Relaxed structures from a DFT study of interstitial H in amorphous In-Ga-Zn oxide (In:Ga:Zn = 1:1:2)

They can include metastable forms and reference structures, such as a clean host or a free molecule. Learned potentials proposed many of the starting structures, and made any amorphous part.

A periodic cell (Ga18HIn18O90Zn36, charge -1), relaxed in r2SCAN:
163
Lattice="12.7258 0 0 0 12.7258 0 0 0 12.7258" pbc="T T T"
In 6.571 5.945 0.006
Zn 6.287 10.211 0.023
In 3.498 2.248 0.139
Zn 10.813 7.237 0.145
O 7.205 11.861 0.146
O 4.386 4.116 0.207
Ga 0.675 8.847 0.209
O 12.455 1.028 0.39
O 9.916 2.413 0.445
O 10.003 12.183 0.39
Zn 0.762 5.556 0.575
O 7.67 7.673 0.617
O 2.328 8.436 0.779
O 12.358 10.322 0.753
Ga 8.322 3.141 1.037
O 12.598 7.331 0.958
In 0.978 12.123 1.067
O 6.992 1.865 1.172
O 2.229 1.196 1.407
O 12.287 4.272 1.352
Zn 3.606 9.732 1.413
O 2.548 5.514 1.563
Zn 8.508 11.572 1.571
Zn 10.777 0.881 1.673
O 9.507 9.722 1.655
Zn 0.437 2.478 1.758
O 5.656 9.731 1.841
O 5.647 5.849 1.966
Ga 8.824 8.042 2.035
Ga 4.208 4.68 2.08
O 10.281 6.856 2.124
Zn 10.701 4.91 2.382
Zn 2.368 7.263 2.378
O 2.423 10.993 2.363
O 8.926 4.047 2.539
O 4.41 2.801 2.597
In 11.184 10.63 2.584
O 4.998 12.675 2.701
Zn 3.139 0.072 2.815
In 5.772 7.752 2.827
Zn 6.008 1.554 2.856
Zn 12.056 7.467 2.866
O 11.678 1.942 3.01
O 0 12.069 2.959
O 3.777 8.267 3.144
Ga 5.789 11.089 3.135
O 10.005 12.271 3.095
O 7.525 11.578 3.282
O 1.468 2.839 3.508
O 7.745 7.889 3.481
O 11.968 9.132 3.767
O 1.001 6.826 3.854
Ga 3.262 2.95 4.03
O 3.451 4.832 3.986
Ga 8.051 3.729 4.101
In 1.026 4.761 4.137
Zn 0.262 0.996 4.222
O 7.218 2.076 4.228
O 11.572 4.785 4.188
In 1.154 10.741 4.179
Ga 8.917 11.708 4.445
O 2.094 0.042 4.533
Zn 10.949 2.878 4.497
O 5.218 10.412 4.697
O 7.035 4.985 4.886
O 5.565 7.367 5.03
In 3.971 8.793 5.216
O 1.928 9.203 5.289
O 9.266 3.107 5.411
Zn 4.385 5.85 5.358
In 7.666 6.935 5.356
O 9.431 10.235 5.417
O 3.392 2.332 5.722
Zn 10.963 5.792 5.69
Ga 1.329 7.479 5.676
O 12.417 10.915 5.702
O 12.035 1.853 5.844
O 9.74 7.23 5.807
In 11.234 9.152 5.839
O 8.846 0.063 5.969
Ga 8.046 1.723 5.955
Ga 2.952 0.559 6.085
O 1.276 4.531 6.171
O 2.96 7.004 6.404
O 12.366 7.329 6.396
Zn 5.641 11.084 6.436
Zn 6.434 4.029 6.572
O 4.596 12.659 6.662
Zn 10.677 1.014 6.884
O 4.784 4.862 6.941
O 6.596 2.139 6.986
Zn 12.71 3.309 7.016
O 4.413 9.588 7.121
In 2.969 3.819 7.307
O 11.071 4.539 7.327
Zn 0.298 11.656 7.336
O 1.777 0.206 7.409
O 7.483 7.449 7.412
In 9.127 10.957 7.394
O 7.96 4.787 7.582
O 7.066 10.442 7.608
Zn 9.342 7.663 7.758
Zn 6.073 8.704 7.773
Ga 5.355 1.094 7.888
O 9.216 1.956 7.864
O 11.124 12.172 7.867
Ga 9.452 3.813 8.017
O 10.39 9.316 7.952
Zn 11.944 6.221 8.115
Zn 3.47 6.728 8.374
O 4.014 2.183 8.492
O 1.243 2.937 8.454
In 3.135 10.217 8.604
O 1.083 10.349 8.57
In 6.75 5.877 8.923
O 5.301 7.344 8.974
O 6.312 0.173 9.124
O 0.705 6.07 9.149
Zn 8.067 0.994 9.193
O 3.188 4.942 9.162
O 10.447 6.939 9.22
In 2.245 1.162 9.263
O 8.821 11.842 9.333
H 4.986 10.168 9.484
Zn 6.809 11.039 9.544
Ga 10.636 12.221 9.633
O 2.953 8.316 9.665
O 3.278 12.022 9.79
O 9.363 4.055 9.872
Zn 11.029 8.864 9.9
Zn 4.354 3.563 9.99
O 6.112 4.212 10.027
In 1.325 4.301 10.133
O 0.551 0.326 10.202
Zn 1.368 7.384 10.354
Ga 9.623 5.785 10.46
O 11.333 10.804 10.545
In 0.733 10.933 10.512
O 10.664 1.059 10.556
O 7.92 6.553 10.621
In 4.822 8.552 10.718
Zn 7.685 3.459 10.785
O 2.788 2.64 10.915
O 6.843 9.544 10.927
O 0.33 8.84 11.107
O 7.704 1.512 11.169
O 12.557 3.252 11.228
Ga 12.343 1.447 11.292
Zn 8.207 8.323 11.505
O 1.679 5.815 11.634
Ga 3.714 11.799 11.558
O 10.109 8.641 11.694
Zn 9.381 0.883 11.976
O 10.608 5.599 11.96
O 4.925 6.944 12.008
O 1.967 11.424 12.129
O 4.681 0.587 12.201
O 4.397 10.2 12.163
Zn 11.143 3.818 12.419
Zn 3.435 5.812 12.364
Zn 10.576 10.444 12.403
Ga 6.525 0.76 12.458
O 7.795 4.351 12.526

A periodic cell (Ga18HIn18O90Zn36, charge -1), relaxed in HSE06:
163
Lattice="12.7258 0 0 0 12.7258 0 0 0 12.7258" pbc="T T T"
Zn 6.263 10.225 0.024
In 3.48 2.225 0.1
In 6.578 5.966 0.05
Zn 10.812 7.239 0.136
O 4.358 4.073 0.237
Ga 0.68 8.856 0.22
O 7.197 11.863 0.155
O 12.467 1.025 0.389
O 9.909 2.425 0.437
O 9.999 12.186 0.382
Zn 0.775 5.571 0.581
O 7.687 7.67 0.619
O 2.318 8.445 0.811
O 12.361 10.329 0.759
Ga 8.318 3.143 1.035
O 12.594 7.34 0.953
In 0.985 12.131 1.074
O 6.995 1.864 1.171
O 12.28 4.281 1.333
O 2.242 1.203 1.4
Zn 3.603 9.73 1.437
O 2.56 5.526 1.559
Zn 8.516 11.56 1.568
Zn 10.782 0.878 1.664
O 9.515 9.717 1.665
Zn 0.422 2.493 1.763
O 5.651 9.729 1.854
O 5.618 5.862 1.97
Ga 8.824 8.046 2.045
Ga 4.196 4.666 2.09
O 10.277 6.862 2.117
Zn 10.698 4.916 2.377
Zn 2.377 7.26 2.397
O 2.419 11.008 2.365
O 8.922 4.043 2.536
In 11.191 10.628 2.579
O 4.421 2.817 2.656
O 5.008 12.668 2.739
Zn 3.148 0.078 2.809
Zn 6.001 1.563 2.857
Zn 12.052 7.478 2.86
In 5.762 7.752 2.851
O 11.677 1.936 3.01
O 0.003 12.062 2.958
Ga 5.802 11.083 3.15
O 10.015 12.256 3.09
O 3.784 8.268 3.161
O 7.538 11.564 3.285
O 1.459 2.864 3.507
O 7.734 7.874 3.477
O 11.943 9.135 3.768
O 0.99 6.821 3.858
Ga 3.244 2.971 4.048
O 3.415 4.848 3.988
Ga 8.055 3.73 4.1
Zn 0.26 1.002 4.223
O 7.224 2.083 4.222
In 1.016 4.768 4.165
O 11.57 4.789 4.184
In 1.161 10.764 4.182
Ga 8.926 11.712 4.441
O 2.094 0.048 4.534
Zn 10.957 2.881 4.5
O 5.248 10.387 4.706
O 7.058 4.989 4.892
O 5.559 7.363 5.035
In 3.977 8.8 5.223
O 1.94 9.211 5.246
O 9.265 3.1 5.402
Zn 4.355 5.862 5.363
In 7.658 6.935 5.355
O 9.445 10.254 5.425
O 3.358 2.333 5.727
Zn 10.947 5.784 5.693
Ga 1.323 7.508 5.659
O 12.444 10.891 5.712
O 12.027 1.854 5.848
O 9.73 7.226 5.79
In 11.234 9.163 5.834
Ga 8.04 1.726 5.939
O 8.843 0.071 5.96
Ga 2.952 0.56 6.086
O 1.269 4.523 6.181
O 2.945 7.027 6.399
O 12.367 7.35 6.391
Zn 5.629 11.083 6.446
Zn 6.428 4.042 6.578
O 4.605 12.675 6.639
Zn 10.66 1.011 6.88
O 4.753 4.837 6.915
O 6.6 2.142 6.973
Zn 12.704 3.304 7.028
O 4.402 9.591 7.126
In 2.954 3.803 7.306
O 11.062 4.545 7.328
Zn 0.309 11.644 7.349
O 1.784 0.203 7.408
O 7.479 7.448 7.399
In 9.12 10.958 7.389
O 7.953 4.791 7.594
O 7.069 10.439 7.61
Zn 9.342 7.661 7.733
Zn 6.071 8.702 7.775
Ga 5.362 1.096 7.871
O 9.216 1.965 7.868
O 10.375 9.324 7.937
O 11.131 12.175 7.86
Ga 9.444 3.817 8.021
Zn 11.958 6.233 8.105
Zn 3.481 6.718 8.368
O 4.012 2.165 8.479
O 1.245 2.927 8.459
In 3.144 10.192 8.631
O 1.107 10.35 8.591
In 6.77 5.886 8.938
O 5.312 7.333 8.974
O 6.316 0.172 9.104
O 3.172 4.931 9.142
Zn 8.068 0.991 9.193
O 0.677 6.057 9.186
O 10.448 6.948 9.202
In 2.25 1.149 9.254
O 8.836 11.843 9.317
H 4.973 10.139 9.49
Zn 6.823 11.04 9.539
Ga 10.647 12.216 9.62
O 2.967 8.292 9.67
O 3.282 12.009 9.793
Zn 4.355 3.561 9.949
O 9.356 4.067 9.87
Zn 11.002 8.876 9.883
O 6.114 4.208 9.995
In 1.325 4.294 10.128
O 0.57 0.32 10.208
Ga 9.635 5.795 10.442
Zn 1.376 7.372 10.372
O 11.346 10.802 10.53
In 0.739 10.931 10.521
O 10.682 1.04 10.557
O 7.94 6.562 10.605
In 4.83 8.531 10.72
Zn 7.674 3.478 10.796
O 2.793 2.626 10.894
O 6.834 9.543 10.931
O 0.364 8.852 11.125
O 7.699 1.517 11.17
O 12.567 3.237 11.219
Ga 12.356 1.437 11.291
Zn 8.204 8.322 11.505
O 1.698 5.79 11.634
Ga 3.711 11.788 11.556
O 10.108 8.653 11.685
Zn 9.39 0.898 11.969
O 10.597 5.603 11.95
O 4.943 6.916 11.991
O 1.963 11.441 12.133
O 4.684 0.574 12.201
O 4.386 10.187 12.156
Zn 11.154 3.825 12.398
Zn 3.45 5.786 12.375
Zn 10.596 10.453 12.394
Ga 6.528 0.76 12.462
O 7.755 4.354 12.544

A periodic cell (Ga18HIn18O90Zn36, charge -1), relaxed in r2SCAN:
163
Lattice="12.7258 0 0 0 12.7258 0 0 0 12.7258" pbc="T T T"
In 3.45 2.216 0.046
Zn 6.29 10.055 0.025
Zn 10.827 7.256 0.071
O 7.163 11.741 0.096
O 4.349 4.07 0.152
Ga 0.728 8.901 0.337
O 9.978 12.197 0.349
O 12.438 0.982 0.456
O 9.899 2.425 0.462
Zn 0.756 5.601 0.49
O 7.588 7.878 0.535
O 12.377 10.378 0.794
O 12.591 7.355 0.927
O 2.371 8.462 0.893
Ga 8.296 3.155 1.026
In 1.009 12.147 1.115
O 7.03 1.798 1.17
O 2.241 1.238 1.415
O 12.303 4.367 1.411
O 2.55 5.507 1.465
Zn 8.509 11.566 1.515
Zn 3.611 9.709 1.61
O 9.547 9.753 1.601
Zn 10.752 0.905 1.693
Zn 0.416 2.533 1.751
O 5.624 5.883 1.915
O 5.604 9.728 1.881
Ga 4.207 4.67 2.007
Ga 8.805 8.101 1.969
O 10.255 6.914 2.062
Zn 10.678 4.988 2.427
Zn 2.436 7.199 2.393
O 2.436 11.032 2.422
O 8.902 4.092 2.514
O 4.431 2.834 2.61
In 11.199 10.672 2.595
O 5.009 12.681 2.729
Zn 3.155 0.133 2.825
Zn 6.005 1.577 2.845
Zn 12.041 7.489 2.833
In 5.773 7.734 2.885
O 11.655 2.015 3.007
O 0.011 12.122 2.998
O 10.014 12.304 3.088
Ga 5.808 11.102 3.16
O 7.552 11.56 3.233
O 3.784 8.239 3.258
O 7.767 7.872 3.44
O 1.455 2.882 3.504
O 12.01 9.159 3.735
O 1.031 6.869 3.806
O 3.437 4.883 3.945
Ga 3.249 3 4.01
Ga 8.056 3.756 4.09
In 0.976 4.798 4.141
Zn 0.251 1.057 4.203
O 7.209 2.106 4.214
In 1.162 10.807 4.222
O 11.548 4.886 4.253
Ga 8.917 11.733 4.428
O 2.108 0.097 4.54
Zn 10.966 2.963 4.515
O 5.318 10.417 4.753
O 7.04 5.023 4.869
O 5.629 7.386 5.084
Zn 4.406 5.869 5.313
In 4.067 8.839 5.313
O 9.261 3.119 5.394
In 7.748 6.949 5.361
O 2.032 9.355 5.392
O 9.426 10.253 5.393
Ga 1.387 7.602 5.562
O 3.37 2.35 5.7
O 12.38 10.929 5.692
O 12.041 1.861 5.835
O 9.811 7.236 5.818
In 11.211 9.136 5.796
Ga 8.045 1.747 5.927
Zn 11.189 5.875 5.932
O 8.825 0.076 5.958
Ga 3.03 0.553 6.062
O 1.237 4.563 6.176
O 3 7.08 6.335
O 12.47 7.461 6.316
Zn 6.416 4.086 6.548
Zn 5.739 11.156 6.476
O 4.732 0.031 6.554
Zn 10.659 1.051 6.861
O 4.745 4.9 6.939
O 6.631 2.214 6.984
Zn 12.682 3.321 7.039
In 2.934 3.808 7.26
O 4.499 9.711 7.26
Zn 0.234 11.659 7.332
O 11.058 4.498 7.413
O 7.527 7.451 7.428
In 9.19 10.95 7.391
O 2.023 12.589 7.432
O 7.948 4.805 7.573
O 7.126 10.474 7.647
Zn 9.425 7.551 7.787
Zn 6.185 8.747 7.82
Ga 5.411 1.15 7.864
O 9.224 1.964 7.861
O 10.379 9.275 7.944
O 11.115 12.211 7.863
Ga 9.408 3.818 8.069
H 0.072 7.789 8.07
O 1.293 2.768 8.347
Zn 3.532 6.753 8.256
In 2.903 10.37 8.341
O 4.031 2.186 8.466
O 0.899 10.359 8.62
In 6.747 5.888 8.901
O 5.299 7.37 8.932
Zn 11.885 5.686 8.959
O 12.67 7.577 9.019
O 6.355 0.188 9.084
O 2.967 5.039 9.063
Zn 8.109 1.032 9.188
In 2.324 1.097 9.243
O 10.191 6.633 9.29
O 8.876 11.876 9.342
O 2.98 8.458 9.511
Zn 6.99 11.129 9.579
Ga 10.69 12.228 9.652
Zn 11.231 8.817 9.789
O 3.395 11.897 9.761
Zn 4.207 3.664 9.933
O 9.162 3.935 9.935
O 5.984 4.243 9.958
In 1.076 4.273 10.014
O 0.63 0.33 10.23
Zn 1.446 7.542 10.333
O 11.373 10.804 10.55
O 10.74 1.075 10.562
Ga 9.389 5.633 10.616
In 0.771 10.952 10.599
O 7.742 6.536 10.738
In 4.749 8.49 10.681
O 6.759 9.53 10.704
O 2.746 2.651 10.839
Zn 7.441 3.383 10.809
O 7.682 1.462 11.177
O 0.514 8.959 11.266
Ga 12.399 1.405 11.363
Zn 8.227 8.384 11.357
O 12.679 3.189 11.492
O 1.613 5.915 11.474
O 10.137 8.635 11.575
Ga 3.772 11.747 11.555
O 4.841 6.892 11.949
Zn 9.412 0.936 11.95
O 4.451 10.115 12.045
O 10.455 5.541 12.071
O 4.691 0.558 12.181
O 2.045 11.509 12.175
Zn 3.369 5.718 12.256
Zn 10.595 10.438 12.377
Ga 6.535 0.681 12.475
Zn 11.165 3.815 12.507
O 7.665 4.328 12.522
In 6.563 6.039 12.69

A periodic cell (Ga18HIn18O90Zn36, charge -1), relaxed in HSE06:
163
Lattice="12.7258 0 0 0 12.7258 0 0 0 12.7258" pbc="T T T"
In 3.439 2.186 0.021
Zn 6.238 10.106 0.018
Zn 10.829 7.252 0.069
O 7.165 11.751 0.11
O 4.319 4.031 0.169
Ga 0.742 8.911 0.348
O 9.981 12.193 0.344
O 12.452 0.984 0.452
O 9.898 2.43 0.456
Zn 0.766 5.614 0.488
O 7.618 7.838 0.551
O 12.387 10.386 0.8
O 12.593 7.368 0.922
O 2.366 8.474 0.937
Ga 8.3 3.152 1.029
In 1.015 12.157 1.123
O 7.031 1.801 1.17
O 2.255 1.238 1.415
O 12.295 4.371 1.385
O 2.559 5.509 1.458
Zn 8.522 11.548 1.516
O 9.557 9.741 1.614
Zn 10.763 0.901 1.687
Zn 3.596 9.693 1.7
Zn 0.403 2.548 1.756
O 5.606 5.885 1.911
O 5.597 9.728 1.885
Ga 4.201 4.657 2.003
Ga 8.815 8.093 1.984
O 10.262 6.911 2.065
Zn 10.681 4.984 2.42
Zn 2.441 7.182 2.41
O 2.424 11.048 2.436
O 8.904 4.082 2.518
In 11.208 10.669 2.586
O 4.438 2.85 2.653
Zn 3.163 0.136 2.829
Zn 5.997 1.583 2.842
Zn 12.044 7.5 2.829
O 5.018 12.673 2.764
In 5.778 7.722 2.891
O 11.655 2.013 3.01
O 0.01 12.119 2.997
O 10.019 12.287 3.078
Ga 5.821 11.095 3.171
O 7.564 11.538 3.241
O 3.802 8.223 3.264
O 7.761 7.859 3.441
O 1.451 2.907 3.501
O 11.985 9.163 3.736
O 1.024 6.859 3.811
O 3.412 4.9 3.942
Ga 3.237 3.024 4.023
Ga 8.058 3.752 4.091
Zn 0.251 1.068 4.208
O 7.211 2.11 4.207
In 0.972 4.802 4.167
O 11.554 4.883 4.249
In 1.162 10.833 4.231
Ga 8.928 11.735 4.424
O 2.104 0.109 4.544
Zn 10.971 2.964 4.525
O 5.327 10.397 4.754
O 7.059 5.02 4.878
O 5.625 7.383 5.081
Zn 4.381 5.88 5.315
In 4.067 8.836 5.311
O 2.043 9.348 5.329
O 9.256 3.104 5.387
In 7.741 6.942 5.357
O 9.446 10.273 5.401
Ga 1.38 7.619 5.553
O 3.352 2.36 5.7
O 12.408 10.906 5.709
O 12.033 1.868 5.845
O 9.8 7.238 5.803
In 11.213 9.145 5.792
O 8.821 0.081 5.947
Ga 8.034 1.745 5.912
Zn 11.177 5.881 5.922
Ga 3.019 0.569 6.069
O 1.237 4.557 6.183
O 2.99 7.101 6.335
O 12.466 7.479 6.308
O 4.718 0.032 6.55
Zn 5.718 11.153 6.478
Zn 6.403 4.087 6.554
Zn 10.644 1.051 6.862
O 4.716 4.886 6.92
O 6.623 2.205 6.966
Zn 12.673 3.33 7.056
In 2.92 3.796 7.267
O 4.489 9.702 7.259
Zn 0.252 11.666 7.341
O 11.033 4.501 7.397
O 7.521 7.435 7.411
In 9.184 10.953 7.384
O 1.997 12.647 7.43
O 7.925 4.795 7.594
O 7.126 10.467 7.638
Zn 9.416 7.557 7.765
Zn 6.188 8.735 7.801
Ga 5.408 1.145 7.853
O 9.217 1.97 7.867
O 10.359 9.284 7.928
O 11.118 12.212 7.856
Ga 9.398 3.82 8.069
H 0.062 7.832 8.084
Zn 3.551 6.725 8.25
O 4.026 2.172 8.45
O 1.292 2.776 8.357
In 2.934 10.324 8.4
O 0.942 10.378 8.632
In 6.756 5.883 8.925
O 5.316 7.361 8.932
Zn 11.883 5.713 8.951
O 12.655 7.629 9.027
O 6.356 0.181 9.065
O 2.97 5.021 9.062
Zn 8.105 1.022 9.187
In 2.313 1.101 9.235
O 10.181 6.647 9.275
O 8.886 11.871 9.326
O 3.005 8.428 9.522
Zn 7.002 11.118 9.564
Ga 10.698 12.225 9.639
Zn 11.196 8.832 9.772
O 3.392 11.894 9.753
Zn 4.206 3.641 9.911
O 9.16 3.948 9.933
O 5.984 4.234 9.949
In 1.044 4.303 9.988
O 0.631 0.326 10.227
Zn 1.436 7.546 10.337
O 11.383 10.803 10.535
O 10.749 1.057 10.566
Ga 9.399 5.644 10.601
In 0.773 10.963 10.602
O 7.75 6.53 10.741
In 4.771 8.461 10.685
O 6.762 9.526 10.714
O 2.769 2.601 10.83
Zn 7.444 3.397 10.822
O 7.679 1.463 11.177
O 0.567 8.988 11.284
Ga 12.409 1.401 11.358
Zn 8.222 8.378 11.383
O 12.691 3.179 11.471
O 1.63 5.916 11.473
Ga 3.762 11.748 11.544
O 10.138 8.642 11.576
Zn 9.418 0.94 11.949
O 4.867 6.864 11.937
O 4.442 10.11 11.987
O 10.451 5.544 12.059
O 4.699 0.54 12.188
O 2.04 11.542 12.173
Zn 3.381 5.703 12.26
Zn 10.616 10.443 12.37
Ga 6.54 0.687 12.479
Zn 11.175 3.816 12.476
O 7.646 4.324 12.542
In 6.579 6.043 12.713

A periodic cell (Ga18In18O90Zn36), relaxed in r2SCAN:
162
Lattice="12.7258 0 0 0 12.7258 0 0 0 12.7258" pbc="T T T"
Zn 6.29 10.089 0.022
Zn 10.841 7.271 0.074
O 7.206 11.75 0.078
In 3.531 2.189 0.164
O 4.341 4.078 0.177
O 12.465 1.076 0.395
O 9.892 2.417 0.436
Ga 0.75 8.923 0.357
O 10.019 12.18 0.351
Zn 0.736 5.613 0.547
O 7.597 7.867 0.528
O 12.382 10.389 0.797
O 12.602 7.37 0.944
O 2.39 8.419 0.878
Ga 8.289 3.13 1.033
In 0.988 12.178 1.1
O 7.013 1.788 1.171
O 12.269 4.317 1.33
O 2.241 1.224 1.457
O 2.536 5.512 1.498
Zn 8.523 11.555 1.521
Zn 3.601 9.709 1.582
O 9.547 9.737 1.604
Zn 10.761 0.899 1.662
Zn 0.413 2.534 1.769
O 5.621 5.883 1.918
O 5.595 9.735 1.865
Ga 4.211 4.676 2.035
Ga 8.801 8.086 1.967
O 10.257 6.893 2.063
Zn 10.668 4.955 2.372
Zn 2.401 7.211 2.432
O 2.401 11.001 2.41
O 8.899 4.063 2.521
O 4.423 2.815 2.596
In 11.186 10.669 2.59
O 4.996 12.667 2.725
Zn 3.141 0.078 2.849
Zn 12.03 7.489 2.849
Zn 6.013 1.544 2.861
In 5.738 7.748 2.857
O 11.657 1.978 2.998
O -0.001 12.117 2.982
O 9.992 12.303 3.069
O 3.756 8.267 3.245
Ga 5.794 11.088 3.167
O 7.536 11.549 3.236
O 7.731 7.865 3.415
O 1.446 2.884 3.513
O 12.011 9.162 3.742
O 1.009 6.852 3.846
Ga 3.245 2.978 4.003
O 3.438 4.863 3.956
Ga 8.031 3.746 4.09
Zn 0.238 1.017 4.211
O 7.22 2.083 4.223
In 0.992 4.791 4.175
O 11.552 4.814 4.183
In 1.14 10.759 4.205
Ga 8.907 11.738 4.422
O 2.088 0.069 4.543
Zn 10.927 2.906 4.481
O 5.259 10.414 4.752
O 6.98 4.987 4.865
O 5.57 7.376 5.051
Zn 4.388 5.852 5.332
In 7.67 6.927 5.314
In 4.006 8.82 5.302
O 9.257 3.147 5.401
O 1.964 9.296 5.418
O 9.43 10.258 5.38
O 3.362 2.363 5.707
Zn 11.023 5.851 5.708
Ga 1.321 7.547 5.659
O 12.38 10.938 5.686
O 12.024 1.864 5.838
O 9.718 7.229 5.759
In 11.224 9.144 5.818
O 8.829 0.086 5.955
Ga 8.046 1.758 5.952
Ga 2.98 0.572 6.065
O 1.24 4.552 6.212
O 12.349 7.328 6.291
O 2.962 7.043 6.383
Zn 5.689 11.142 6.474
Zn 6.403 4.072 6.572
O 4.646 12.721 6.614
Zn 10.648 1.037 6.866
O 6.595 2.191 6.98
Zn 12.694 3.283 7.023
O 4.737 4.905 6.974
In 2.937 3.818 7.282
O 4.462 9.674 7.252
Zn 0.234 11.691 7.318
O 1.858 0.097 7.413
O 11.101 4.536 7.403
O 7.437 7.439 7.368
In 9.172 10.959 7.369
O 7.953 4.797 7.561
O 7.096 10.47 7.636
Zn 9.298 7.685 7.703
O 9.211 1.987 7.847
Zn 6.138 8.744 7.812
Ga 5.383 1.129 7.874
O 10.393 9.29 7.902
O 11.099 12.2 7.853
Ga 9.427 3.84 8.068
Zn 11.8 6.121 8.282
Zn 3.542 6.749 8.29
In 2.9 10.229 8.418
O 4.003 2.191 8.48
O 1.232 2.912 8.476
O 0.913 10.399 8.61
In 6.778 5.896 8.904
O 5.31 7.358 8.966
O 6.34 0.193 9.1
O 2.995 5.02 9.124
O 10.089 6.717 9.139
Zn 8.105 1.032 9.186
In 2.303 1.089 9.24
O 12.701 7.338 9.265
O 8.854 11.867 9.321
O 3.003 8.397 9.572
Zn 6.98 11.122 9.57
Ga 10.671 12.175 9.639
O 3.369 11.874 9.731
Zn 11.325 8.68 9.762
O 9.236 3.979 9.926
O 6.05 4.223 9.949
Zn 4.308 3.6 9.952
O 0.612 0.361 10.217
In 1.38 4.13 10.237
Zn 1.451 7.514 10.404
O 10.695 1.035 10.535
Ga 9.462 5.713 10.531
O 11.384 10.764 10.523
In 0.766 10.984 10.597
O 7.768 6.532 10.735
In 4.788 8.48 10.716
O 6.766 9.534 10.719
Zn 7.537 3.412 10.813
O 2.812 2.608 10.911
O 7.697 1.474 11.168
O 12.502 3.264 11.217
Ga 12.343 1.445 11.296
O 0.605 9.012 11.291
Zn 8.243 8.385 11.36
O 1.603 5.818 11.512
Ga 3.767 11.759 11.532
O 10.153 8.621 11.567
Zn 9.403 0.893 11.952
O 10.511 5.589 11.992
O 4.856 6.881 11.975
O 4.445 10.131 12.04
O 4.71 0.552 12.172
O 2.045 11.573 12.165
Zn 3.377 5.762 12.342
Zn 11.101 3.829 12.442
Zn 10.616 10.416 12.35
Ga 6.553 0.681 12.458
O 7.684 4.321 12.54
In 6.593 6.032 12.696
